Relaxed structures from a DFT study of Ga on Nb's site at the coherent twin boundary on (112) in Nb (Im-3m)

They can include metastable forms and reference structures, such as a clean host or a free molecule. Learned potentials proposed many of the starting structures, and made any amorphous part.

A guest at one site (GaNb155), relaxed in r2SCAN with the slip held:
156
Lattice="0 -9.3442 0 8.5832 4.6721 0 0 0 35.1298" pbc="T T T"
Nb 0.502 -7.008 0.661
Nb 3.358 -7.008 0.671
Nb 0.515 -2.336 0.666
Nb 3.373 -2.336 0.666
Nb 6.226 -2.336 0.666
Nb 6.227 2.336 0.666
Nb 2.413 -4.675 2.012
Nb 5.276 -4.682 2.013
Nb 8.141 -4.677 2.006
Nb 2.413 0.003 2.012
Nb 5.276 0.01 2.013
Nb 8.141 0.005 2.006
Nb 7.167 -2.336 3.334
Nb 1.441 -7.008 3.379
Nb 1.468 -2.336 3.366
Nb 4.334 -2.336 3.355
Nb 4.313 2.336 3.363
Nb 7.174 2.336 3.366
Nb 0.487 -4.668 4.711
Nb 3.347 -4.685 4.731
Nb 6.213 -4.678 4.723
Nb 0.487 -0.004 4.711
Nb 3.347 0.013 4.731
Nb 6.213 0.006 4.723
Nb 2.411 -2.336 6.015
Nb 5.244 -2.336 6.048
Nb 8.075 -2.336 6.036
Nb 2.356 -7.008 6.109
Nb 5.212 2.336 6.078
Nb 8.111 2.336 6.052
Nb 1.43 -4.666 7.369
Nb 4.291 -4.674 7.403
Nb 7.155 -4.678 7.379
Nb 1.43 -0.006 7.369
Nb 4.291 0.002 7.403
Nb 7.155 0.006 7.379
Ga 0.54 -7.008 8.686
Nb 0.597 -2.336 8.75
Nb 3.392 -2.336 8.747
Nb 3.424 -7.008 8.798
Nb 6.284 -2.336 8.754
Nb 6.356 2.336 8.763
Nb 2.04 -4.731 10.092
Nb 4.898 -4.669 10.119
Nb 7.762 -4.612 10.092
Nb 7.762 -0.06 10.092
Nb 4.898 -0.004 10.119
Nb 2.04 0.059 10.092
Nb 0.044 -7.008 11.461
Nb 0.027 -2.336 11.475
Nb 2.873 -2.336 11.501
Nb 5.727 -2.336 11.495
Nb 5.772 2.336 11.491
Nb 2.947 -7.008 11.558
Nb 0.956 -4.7 12.802
Nb 3.827 -4.663 12.826
Nb 6.702 -4.654 12.808
Nb 0.956 0.028 12.802
Nb 3.827 -0.009 12.826
Nb 6.702 -0.018 12.808
Nb 1.938 -7.008 14.169
Nb 1.919 -2.336 14.152
Nb 4.781 -2.336 14.17
Nb 7.648 -2.336 14.197
Nb 4.823 2.336 14.174
Nb 7.667 2.336 14.151
Nb 0.028 -4.679 15.51
Nb 2.889 -4.674 15.516
Nb 5.754 -4.667 15.521
Nb 0.028 0.007 15.51
Nb 2.889 0.002 15.516
Nb 5.754 -0.005 15.521
Nb 0.99 -7.008 16.87
Nb 3.853 -7.008 16.875
Nb 0.971 -2.336 16.861
Nb 3.83 -2.336 16.868
Nb 6.695 -2.336 16.876
Nb 6.7 2.336 16.864
Nb 1.925 -4.672 18.215
Nb 4.784 -4.672 18.225
Nb 7.646 -4.673 18.219
Nb 1.925 0 18.215
Nb 4.784 0 18.225
Nb 7.646 0.001 18.219
Nb 0.011 -7.008 19.566
Nb 2.869 -7.008 19.562
Nb 0.002 -2.336 19.561
Nb 2.867 -2.336 19.559
Nb 5.733 -2.336 19.564
Nb 5.728 2.336 19.571
Nb 0.96 -4.67 20.917
Nb 3.821 -4.671 20.92
Nb 6.683 -4.672 20.921
Nb 0.96 -0.002 20.917
Nb 3.821 -0.001 20.92
Nb 6.683 0 20.921
Nb 1.918 -7.008 22.274
Nb 1.917 -2.336 22.271
Nb 4.78 -2.336 22.273
Nb 7.642 -2.336 22.275
Nb 4.777 2.336 22.278
Nb 7.638 2.336 22.275
Nb 0.032 -4.672 23.617
Nb 2.892 -4.67 23.617
Nb 5.754 -4.671 23.619
Nb 0.032 0 23.617
Nb 2.892 -0.002 23.617
Nb 5.754 -0.001 23.619
Nb 0.978 -7.008 24.94
Nb 3.838 -7.008 24.941
Nb 0.977 -2.336 24.939
Nb 3.838 -2.336 24.941
Nb 6.699 -2.336 24.943
Nb 6.7 2.336 24.943
Nb 1.821 -4.672 26.325
Nb 4.683 -4.671 26.325
Nb 7.544 -4.672 26.325
Nb 1.821 0 26.325
Nb 4.683 -0.001 26.325
Nb 7.544 -0.001 26.325
Nb 0.401 -7.008 27.688
Nb 3.263 -7.008 27.686
Nb 0.4 -2.336 27.689
Nb 3.261 -2.336 27.69
Nb 6.122 -2.336 27.69
Nb 6.123 2.336 27.689
Nb 2.422 -4.672 29.069
Nb 5.283 -4.672 29.07
Nb 8.144 -4.672 29.069
Nb 2.422 0 29.069
Nb 5.283 -0.001 29.07
Nb 8.144 0 29.069
Nb 1.48 -7.008 30.391
Nb 1.481 -2.336 30.395
Nb 4.341 -2.336 30.396
Nb 7.202 -2.336 30.395
Nb 4.343 2.336 30.393
Nb 7.203 2.336 30.394
Nb 0.507 -4.672 31.739
Nb 3.368 -4.672 31.74
Nb 6.228 -4.674 31.739
Nb 0.507 0 31.739
Nb 3.368 0 31.74
Nb 6.228 0.001 31.739
Nb 2.409 -7.008 33.092
Nb 2.415 -2.336 33.095
Nb 5.272 -2.336 33.094
Nb 8.131 -2.336 33.092
Nb 5.271 2.336 33.092
Nb 8.135 2.336 33.094
Nb 1.457 -4.672 34.447
Nb 4.316 -4.677 34.448
Nb 7.18 -4.677 34.446
Nb 1.457 0 34.447
Nb 4.316 0.005 34.448
Nb 7.18 0.005 34.446

A guest at one site (GaNb155), relaxed in r2SCAN with the slip held:
156
Lattice="0 -9.3442 0 8.5832 4.6721 0 0 0 35.1298" pbc="T T T"
Nb 0.488 -7.003 0.657
Nb 3.348 -7.01 0.657
Nb 0.488 -2.341 0.657
Nb 3.348 -2.334 0.657
Nb 6.205 -2.325 0.669
Nb 6.205 2.325 0.669
Nb 2.413 -4.672 1.995
Nb 5.275 -4.672 1.994
Nb 8.118 -4.672 1.981
Nb 2.414 0 2.023
Nb 5.278 0 2.015
Nb 8.125 0 2.024
Nb 1.458 -7 3.351
Nb 1.458 -2.345 3.351
Nb 4.324 -2.338 3.378
Nb 7.188 -2.341 3.387
Nb 4.324 2.338 3.378
Nb 7.188 2.341 3.387
Nb 0.496 0 4.639
Nb 0.52 -4.672 4.725
Nb 3.407 -4.672 4.681
Nb 6.257 -4.672 4.725
Nb 6.204 0 4.741
Nb 3.339 0 4.752
Nb 2.423 -6.968 6.03
Nb 2.423 -2.377 6.03
Nb 5.292 -2.362 6.082
Nb 8.159 -2.358 6.067
Nb 5.292 2.362 6.082
Nb 8.159 2.358 6.067
Ga 1.518 0 7.243
Nb 1.464 -4.672 7.368
Nb 4.308 -4.672 7.387
Nb 4.347 0 7.371
Nb 7.227 0 7.386
Nb 7.268 -4.672 7.466
Nb 0.605 -7.047 8.75
Nb 3.448 -7.013 8.75
Nb 0.605 -2.297 8.75
Nb 3.448 -2.332 8.75
Nb 6.315 -2.341 8.776
Nb 6.315 2.341 8.776
Nb 1.985 -4.672 10.096
Nb 1.902 0 10.071
Nb 4.86 0 10.088
Nb 7.734 0 10.121
Nb 4.807 -4.672 10.163
Nb 7.58 -4.672 10.254
Nb 2.809 -7.057 11.472
Nb 2.809 -2.287 11.472
Nb 5.676 -2.321 11.508
Nb 8.554 -2.338 11.483
Nb 5.676 2.321 11.508
Nb 8.554 2.338 11.483
Nb 0.932 -4.672 12.816
Nb 3.772 -4.672 12.825
Nb 0.93 0 12.822
Nb 3.797 0 12.805
Nb 6.659 0 12.834
Nb 6.625 -4.672 12.86
Nb 1.92 -7.017 14.158
Nb 1.92 -2.327 14.158
Nb 4.769 -2.32 14.165
Nb 7.642 -2.327 14.175
Nb 4.769 2.32 14.165
Nb 7.642 2.327 14.175
Nb 0.026 -4.672 15.52
Nb 2.887 -4.672 15.498
Nb 5.749 -4.672 15.51
Nb 0.026 0 15.525
Nb 2.882 0 15.517
Nb 5.745 0 15.528
Nb 0.993 -7.007 16.872
Nb 3.852 -7.009 16.866
Nb 0.993 -2.337 16.872
Nb 3.852 -2.335 16.866
Nb 6.715 -2.336 16.877
Nb 6.715 2.336 16.877
Nb 1.948 -4.672 18.208
Nb 4.808 -4.672 18.211
Nb 7.67 -4.672 18.222
Nb 1.945 0 18.221
Nb 4.806 0 18.219
Nb 7.67 0 18.221
Nb 0.042 -7.006 19.566
Nb 2.901 -7.005 19.558
Nb 0.042 -2.338 19.566
Nb 2.901 -2.339 19.558
Nb 5.762 -2.336 19.561
Nb 5.762 2.336 19.561
Nb 0.999 -4.672 20.918
Nb 3.859 -4.672 20.912
Nb 6.72 -4.672 20.914
Nb 1.001 0 20.92
Nb 3.861 0 20.915
Nb 6.722 0 20.918
Nb 1.956 -7.008 22.271
Nb 1.956 -2.336 22.271
Nb 4.816 -2.337 22.27
Nb 7.677 -2.336 22.273
Nb 4.816 2.337 22.27
Nb 7.677 2.336 22.273
Nb 0.067 -4.672 23.617
Nb 2.928 -4.672 23.614
Nb 5.79 -4.672 23.615
Nb 0.068 0 23.617
Nb 2.928 0 23.614
Nb 5.789 0 23.616
Nb 1.009 -7.008 24.943
Nb 3.87 -7.008 24.941
Nb 1.009 -2.337 24.943
Nb 3.87 -2.337 24.941
Nb 6.731 -2.337 24.942
Nb 6.731 2.337 24.942
Nb 1.843 -4.672 26.321
Nb 4.704 -4.672 26.319
Nb 7.566 -4.672 26.321
Nb 1.843 0 26.322
Nb 4.705 0 26.32
Nb 7.566 0 26.321
Nb 0.387 -7.009 27.686
Nb 3.248 -7.008 27.683
Nb 0.387 -2.335 27.686
Nb 3.248 -2.337 27.683
Nb 6.109 -2.337 27.684
Nb 6.109 2.337 27.684
Nb 2.401 -4.672 29.071
Nb 5.261 -4.672 29.074
Nb 8.121 -4.672 29.073
Nb 2.402 0 29.067
Nb 5.262 0 29.069
Nb 8.123 0 29.07
Nb 1.453 -7.008 30.392
Nb 1.453 -2.337 30.392
Nb 4.315 -2.336 30.392
Nb 7.174 -2.335 30.394
Nb 4.315 2.336 30.392
Nb 7.174 2.335 30.394
Nb 0.476 -4.672 31.74
Nb 3.341 -4.672 31.735
Nb 6.201 -4.672 31.738
Nb 0.475 0 31.736
Nb 3.337 0 31.731
Nb 6.196 0 31.736
Nb 2.382 -7.009 33.084
Nb 2.382 -2.335 33.084
Nb 5.242 -2.333 33.09
Nb 8.105 -2.334 33.093
Nb 5.242 2.333 33.09
Nb 8.105 2.334 33.093
Nb 1.434 -4.672 34.444
Nb 4.296 -4.672 34.444
Nb 1.435 0 34.442
Nb 7.149 0 34.449
Nb 7.155 -4.672 34.459
Nb 4.288 0 34.453

A guest at one site (GaNb155), relaxed in r2SCAN with the slip held:
156
Lattice="0 -9.3442 0 8.5832 4.6721 0 0 0 35.1298" pbc="T T T"
Nb 0.495 -7.008 0.641
Nb 3.361 -7.008 0.681
Nb 0.504 -2.336 0.672
Nb 3.364 -2.336 0.663
Nb 6.225 -2.336 0.658
Nb 6.233 2.336 0.657
Nb 2.41 -4.672 2.011
Nb 5.27 -4.675 2.023
Nb 8.15 -4.661 2.023
Nb 2.41 0 2.011
Nb 5.27 0.003 2.023
Nb 8.15 -0.011 2.023
Nb 4.335 -2.336 3.324
Nb 1.46 -7.008 3.361
Nb 1.459 -2.336 3.377
Nb 7.185 -2.336 3.366
Nb 4.298 2.336 3.385
Nb 7.153 2.336 3.364
Nb 0.512 -4.694 4.722
Nb 3.361 -4.67 4.703
Nb 6.234 -4.665 4.718
Nb 0.512 0.022 4.722
Nb 3.361 -0.003 4.703
Nb 6.234 -0.007 4.718
Nb 5.199 -2.336 6.034
Nb 5.254 2.336 6.044
Ga 2.401 -7.008 6.086
Nb 2.38 -2.336 6.053
Nb 8.106 -2.336 6.062
Nb 8.146 2.336 6.055
Nb 1.426 -4.654 7.37
Nb 4.259 -4.709 7.36
Nb 7.141 -4.675 7.365
Nb 1.426 -0.018 7.37
Nb 4.259 0.037 7.36
Nb 7.141 0.003 7.365
Nb 0.604 -7.008 8.716
Nb 3.446 -2.336 8.74
Nb 6.326 -2.336 8.739
Nb 6.305 2.336 8.75
Nb 3.491 -7.008 8.771
Nb 0.56 -2.336 8.791
Nb 2.019 -4.675 10.114
Nb 4.883 -4.666 10.099
Nb 7.754 -4.661 10.105
Nb 2.019 0.003 10.114
Nb 4.883 -0.006 10.099
Nb 7.754 -0.011 10.105
Nb 0.011 -7.008 11.494
Nb 2.877 -7.008 11.5
Nb 2.862 -2.336 11.487
Nb 5.734 -2.336 11.485
Nb 5.726 2.336 11.498
Nb 8.582 2.336 11.509
Nb 0.952 -4.676 12.821
Nb 3.819 -4.672 12.816
Nb 6.677 -4.663 12.816
Nb 0.952 0.004 12.821
Nb 3.819 0 12.816
Nb 6.677 -0.009 12.816
Nb 1.938 -7.008 14.159
Nb 1.931 -2.336 14.16
Nb 4.792 -2.336 14.155
Nb 7.652 -2.336 14.16
Nb 4.797 2.336 14.162
Nb 7.651 2.336 14.159
Nb 0.026 -4.675 15.517
Nb 2.888 -4.672 15.517
Nb 5.748 -4.67 15.515
Nb 0.026 0.003 15.517
Nb 2.888 0 15.517
Nb 5.748 -0.002 15.515
Nb 0.983 -7.008 16.872
Nb 3.843 -7.008 16.872
Nb 0.983 -2.336 16.87
Nb 3.842 -2.336 16.87
Nb 6.703 -2.336 16.873
Nb 6.704 2.336 16.87
Nb 1.929 -4.672 18.218
Nb 4.791 -4.671 18.217
Nb 7.652 -4.672 18.217
Nb 1.929 -0.001 18.218
Nb 4.791 -0.001 18.217
Nb 7.652 0 18.217
Nb 0.015 -7.008 19.564
Nb 2.876 -7.008 19.564
Nb 0.016 -2.336 19.563
Nb 2.876 -2.336 19.566
Nb 5.738 -2.336 19.565
Nb 5.737 2.336 19.563
Nb 0.972 -4.672 20.919
Nb 3.833 -4.672 20.92
Nb 6.694 -4.672 20.919
Nb 0.972 0 20.919
Nb 3.833 0 20.92
Nb 6.694 0 20.919
Nb 1.928 -7.008 22.273
Nb 1.928 -2.336 22.274
Nb 4.79 -2.336 22.273
Nb 7.652 -2.336 22.273
Nb 4.789 2.336 22.274
Nb 7.65 2.336 22.274
Nb 0.041 -4.672 23.618
Nb 2.902 -4.672 23.619
Nb 5.764 -4.672 23.619
Nb 0.041 0 23.618
Nb 2.902 0 23.619
Nb 5.764 0 23.619
Nb 0.984 -7.008 24.942
Nb 3.845 -7.008 24.943
Nb 0.985 -2.336 24.943
Nb 3.847 -2.336 24.944
Nb 6.706 -2.336 24.943
Nb 6.707 2.336 24.944
Nb 1.828 -4.673 26.324
Nb 4.689 -4.671 26.325
Nb 7.55 -4.672 26.325
Nb 1.828 0.001 26.324
Nb 4.689 -0.001 26.325
Nb 7.55 0 26.325
Nb 0.398 -7.008 27.692
Nb 3.258 -7.008 27.684
Nb 0.399 -2.336 27.688
Nb 3.259 -2.336 27.691
Nb 6.121 -2.336 27.691
Nb 6.12 2.336 27.689
Nb 2.417 -4.672 29.072
Nb 5.278 -4.672 29.072
Nb 8.139 -4.673 29.072
Nb 2.417 -0.001 29.072
Nb 5.278 0 29.072
Nb 8.139 0.001 29.072
Nb 1.472 -7.008 30.394
Nb 1.472 -2.336 30.397
Nb 4.336 -2.336 30.398
Nb 7.198 -2.336 30.397
Nb 4.332 2.336 30.394
Nb 7.193 2.336 30.396
Nb 0.501 -4.67 31.739
Nb 3.36 -4.673 31.74
Nb 6.221 -4.675 31.74
Nb 0.501 -0.002 31.739
Nb 3.36 0 31.74
Nb 6.221 0.003 31.74
Nb 2.406 -7.008 33.098
Nb 2.409 -2.336 33.096
Nb 5.268 -2.336 33.093
Nb 8.124 -2.336 33.103
Nb 5.266 2.336 33.101
Nb 8.127 2.336 33.094
Nb 4.308 -4.674 34.45
Nb 4.308 0.002 34.45
Nb 1.45 -4.672 34.45
Nb 7.173 -4.677 34.454
Nb 1.45 0 34.45
Nb 7.173 0.005 34.454

A guest at one site (GaNb155), relaxed in r2SCAN with the slip held:
156
Lattice="0 -9.3442 0 8.5832 4.6721 0 0 0 35.1298" pbc="T T T"
Nb 0.517 -7.028 0.672
Nb 3.368 -6.998 0.653
Nb 0.517 -2.316 0.672
Nb 3.368 -2.346 0.653
Nb 6.238 -2.344 0.672
Nb 6.238 2.344 0.672
Nb 2.411 -4.672 2.002
Nb 5.233 -4.672 1.997
Nb 8.119 -4.672 2.007
Ga 2.413 0 2.006
Nb 5.289 0 2
Nb 8.175 0 2.014
Nb 4.291 -2.31 3.341
Nb 7.16 -2.33 3.347
Nb 4.291 2.31 3.341
Nb 7.16 2.33 3.347
Nb 1.445 -6.999 3.357
Nb 1.445 -2.345 3.357
Nb 0.476 -4.672 4.731
Nb 3.349 -4.672 4.687
Nb 6.236 -4.672 4.703
Nb 0.509 0 4.678
Nb 3.348 0 4.714
Nb 6.212 0 4.702
Nb 2.384 -7.008 6.041
Nb 2.384 -2.336 6.041
Nb 5.233 -2.329 6.03
Nb 8.11 -2.337 6.035
Nb 5.233 2.329 6.03
Nb 8.11 2.337 6.035
Nb 1.437 0 7.35
Nb 1.433 -4.672 7.372
Nb 4.297 -4.672 7.358
Nb 7.149 -4.672 7.374
Nb 4.298 0 7.387
Nb 7.154 0 7.376
Nb 3.454 -7.007 8.749
Nb 3.454 -2.337 8.749
Nb 6.316 -2.34 8.744
Nb 6.316 2.34 8.744
Nb 0.596 -7.009 8.751
Nb 0.596 -2.335 8.751
Nb 2.023 -4.672 10.115
Nb 4.888 -4.672 10.109
Nb 7.749 -4.672 10.112
Nb 2.027 0 10.11
Nb 4.893 0 10.111
Nb 7.751 0 10.113
Nb 0.008 -7.01 11.495
Nb 2.87 -7.009 11.495
Nb 0.008 -2.334 11.495
Nb 2.87 -2.336 11.495
Nb 5.73 -2.339 11.496
Nb 5.73 2.339 11.496
Nb 0.951 -4.672 12.82
Nb 3.814 -4.672 12.818
Nb 6.674 -4.672 12.82
Nb 0.954 0 12.818
Nb 3.816 0 12.821
Nb 6.674 0 12.819
Nb 1.928 -7.008 14.164
Nb 1.928 -2.336 14.164
Nb 4.789 -2.336 14.164
Nb 7.65 -2.337 14.164
Nb 4.789 2.336 14.164
Nb 7.65 2.337 14.164
Nb 0.025 -4.672 15.519
Nb 2.885 -4.672 15.519
Nb 5.747 -4.672 15.519
Nb 0.025 0 15.519
Nb 2.885 0 15.519
Nb 5.746 0 15.519
Nb 0.98 -7.008 16.873
Nb 3.842 -7.008 16.873
Nb 0.98 -2.336 16.873
Nb 3.842 -2.336 16.873
Nb 6.703 -2.336 16.874
Nb 6.703 2.336 16.874
Nb 1.929 -4.672 18.22
Nb 4.79 -4.672 18.22
Nb 7.651 -4.672 18.221
Nb 1.928 0 18.221
Nb 4.789 0 18.221
Nb 7.65 0 18.22
Nb 0.015 -7.008 19.567
Nb 2.876 -7.008 19.567
Nb 0.015 -2.336 19.567
Nb 2.876 -2.336 19.567
Nb 5.738 -2.336 19.567
Nb 5.738 2.336 19.567
Nb 0.972 -4.672 20.922
Nb 3.833 -4.672 20.921
Nb 6.694 -4.672 20.921
Nb 0.971 0 20.922
Nb 3.833 0 20.922
Nb 6.695 0 20.922
Nb 1.929 -7.008 22.277
Nb 1.929 -2.336 22.277
Nb 4.79 -2.336 22.277
Nb 7.651 -2.336 22.277
Nb 4.79 2.336 22.277
Nb 7.651 2.336 22.277
Nb 0.043 -4.672 23.621
Nb 2.905 -4.672 23.622
Nb 5.765 -4.672 23.621
Nb 0.042 0 23.623
Nb 2.903 0 23.62
Nb 5.765 0 23.621
Nb 0.987 -7.008 24.945
Nb 3.848 -7.009 24.946
Nb 0.987 -2.336 24.945
Nb 3.848 -2.335 24.946
Nb 6.709 -2.337 24.946
Nb 6.709 2.337 24.946
Nb 1.83 -4.672 26.329
Nb 4.691 -4.672 26.329
Nb 7.554 -4.672 26.331
Nb 1.83 0 26.324
Nb 4.691 0 26.328
Nb 7.551 0 26.326
Nb 0.399 -7.006 27.691
Nb 3.261 -7.01 27.692
Nb 0.399 -2.338 27.691
Nb 3.261 -2.334 27.692
Nb 6.12 -2.333 27.692
Nb 6.12 2.333 27.692
Nb 2.421 -4.672 29.074
Nb 5.281 -4.672 29.074
Nb 8.138 -4.672 29.083
Nb 2.42 0 29.075
Nb 5.281 0 29.082
Nb 8.143 0 29.074
Nb 1.477 -7.008 30.398
Nb 1.477 -2.336 30.398
Nb 4.336 -2.334 30.401
Nb 7.199 -2.332 30.402
Nb 4.336 2.334 30.401
Nb 7.199 2.332 30.402
Nb 0.504 -4.672 31.749
Nb 3.364 -4.672 31.741
Nb 6.224 -4.672 31.739
Nb 0.492 0 31.722
Nb 6.231 0 31.736
Nb 3.36 0 31.759
Nb 2.402 -7.007 33.097
Nb 2.402 -2.337 33.097
Nb 5.262 -2.333 33.112
Nb 8.139 -2.345 33.109
Nb 5.262 2.333 33.112
Nb 8.139 2.345 33.109
Nb 4.33 -4.672 34.417
Nb 1.455 0 34.438
Nb 1.457 -4.672 34.463
Nb 7.177 -4.672 34.45
Nb 4.296 0 34.476
Nb 7.146 0 34.45

A guest at one site (GaNb155), relaxed in r2SCAN with the slip held:
156
Lattice="0 -9.3442 0 8.5832 4.6721 0 0 0 35.1298" pbc="T T T"
Ga 0.498 -7.008 0.657
Nb 3.375 -7.008 0.656
Nb 0.498 -2.336 0.657
Nb 3.319 -2.336 0.65
Nb 6.204 -2.336 0.657
Nb 6.26 2.336 0.663
Nb 2.389 -4.693 1.985
Nb 5.255 -4.681 1.991
Nb 8.125 -4.683 2.006
Nb 2.389 0.021 1.985
Nb 5.255 0.009 1.991
Nb 8.125 0.011 2.006
Nb 1.449 -2.336 3.337
Nb 4.338 -2.336 3.35
Nb 7.192 -2.336 3.317
Nb 4.309 2.336 3.349
Nb 1.446 -7.008 3.357
Nb 7.158 2.336 3.38
Nb 0.5 -4.672 4.7
Nb 3.347 -4.68 4.687
Nb 6.225 -4.672 4.687
Nb 0.5 0 4.7
Nb 3.347 0.008 4.687
Nb 6.225 0 4.687
Nb 2.382 -2.336 6.04
Nb 5.234 -2.336 6.049
Nb 8.102 -2.336 6.029
Nb 5.241 2.336 6.047
Nb 8.105 2.336 6.049
Nb 2.387 -7.008 6.063
Nb 1.439 -4.672 7.369
Nb 4.301 -4.669 7.364
Nb 7.163 -4.672 7.367
Nb 1.439 0 7.369
Nb 4.301 -0.003 7.364
Nb 7.163 0 7.367
Nb 0.594 -7.008 8.748
Nb 3.456 -7.008 8.741
Nb 3.455 -2.336 8.749
Nb 6.317 -2.336 8.741
Nb 0.594 -2.336 8.751
Nb 6.315 2.336 8.751
Nb 2.026 -4.672 10.116
Nb 4.889 -4.67 10.114
Nb 7.749 -4.67 10.115
Nb 2.026 0 10.116
Nb 4.889 -0.002 10.114
Nb 7.749 -0.002 10.115
Nb 0.01 -7.008 11.496
Nb 2.871 -7.008 11.496
Nb 0.006 -2.336 11.497
Nb 2.87 -2.336 11.497
Nb 5.731 -2.336 11.496
Nb 5.729 2.336 11.497
Nb 0.952 -4.672 12.821
Nb 3.813 -4.672 12.822
Nb 6.673 -4.671 12.821
Nb 0.952 0 12.821
Nb 3.813 0 12.822
Nb 6.673 -0.001 12.821
Nb 1.928 -7.008 14.166
Nb 1.928 -2.336 14.166
Nb 4.788 -2.336 14.166
Nb 7.65 -2.336 14.166
Nb 4.788 2.336 14.166
Nb 7.65 2.336 14.165
Nb 0.024 -4.672 15.52
Nb 2.885 -4.672 15.52
Nb 5.745 -4.672 15.52
Nb 0.024 0 15.52
Nb 2.885 0 15.52
Nb 5.745 0 15.52
Nb 0.981 -7.008 16.876
Nb 3.842 -7.008 16.876
Nb 0.98 -2.336 16.874
Nb 3.842 -2.336 16.875
Nb 6.703 -2.336 16.875
Nb 6.703 2.336 16.875
Nb 1.928 -4.672 18.221
Nb 4.79 -4.672 18.222
Nb 7.651 -4.672 18.222
Nb 1.928 0 18.221
Nb 4.79 0 18.222
Nb 7.651 0 18.222
Nb 0.015 -7.008 19.568
Nb 2.876 -7.008 19.568
Nb 0.016 -2.336 19.569
Nb 2.876 -2.336 19.569
Nb 5.737 -2.336 19.568
Nb 5.737 2.336 19.569
Nb 0.972 -4.672 20.923
Nb 3.834 -4.672 20.924
Nb 6.694 -4.672 20.923
Nb 0.972 0 20.923
Nb 3.834 0 20.924
Nb 6.694 0 20.923
Nb 1.929 -7.008 22.277
Nb 1.93 -2.336 22.278
Nb 4.791 -2.336 22.277
Nb 7.652 -2.336 22.278
Nb 4.791 2.336 22.278
Nb 7.652 2.336 22.278
Nb 0.044 -4.672 23.623
Nb 2.906 -4.673 23.622
Nb 5.766 -4.672 23.622
Nb 0.044 0 23.623
Nb 2.906 0.001 23.622
Nb 5.766 0 23.622
Nb 0.986 -7.008 24.948
Nb 3.848 -7.008 24.948
Nb 0.99 -2.336 24.947
Nb 3.85 -2.336 24.947
Nb 6.708 -2.336 24.948
Nb 6.709 2.336 24.947
Nb 1.83 -4.674 26.329
Nb 4.69 -4.674 26.33
Nb 7.553 -4.672 26.328
Nb 1.83 0.002 26.329
Nb 4.69 0.002 26.33
Nb 7.553 0 26.328
Nb 0.402 -7.008 27.696
Nb 3.263 -7.008 27.703
Nb 0.402 -2.336 27.693
Nb 3.264 -2.336 27.693
Nb 6.123 -2.336 27.702
Nb 6.124 2.336 27.695
Nb 2.416 -4.672 29.076
Nb 5.278 -4.676 29.079
Nb 8.14 -4.672 29.074
Nb 2.416 0 29.076
Nb 5.278 0.003 29.079
Nb 8.14 0 29.074
Nb 1.477 -7.008 30.415
Nb 1.475 -2.336 30.395
Nb 4.338 -2.336 30.397
Nb 7.192 -2.336 30.381
Nb 4.345 2.336 30.395
Nb 7.197 2.336 30.403
Nb 0.496 -4.672 31.744
Nb 0.496 0 31.744
Nb 3.355 -4.672 31.756
Nb 6.232 -4.664 31.757
Nb 3.355 0 31.756
Nb 6.232 -0.008 31.757
Nb 2.387 -7.008 33.127
Nb 2.421 -2.336 33.064
Nb 5.27 -2.336 33.095
Nb 8.133 -2.336 33.086
Nb 5.241 2.336 33.094
Nb 8.13 2.336 33.107
Nb 1.454 -4.661 34.437
Nb 1.454 -0.011 34.437
Nb 4.325 -4.663 34.453
Nb 7.19 -4.651 34.459
Nb 4.325 -0.009 34.453
Nb 7.19 -0.021 34.459
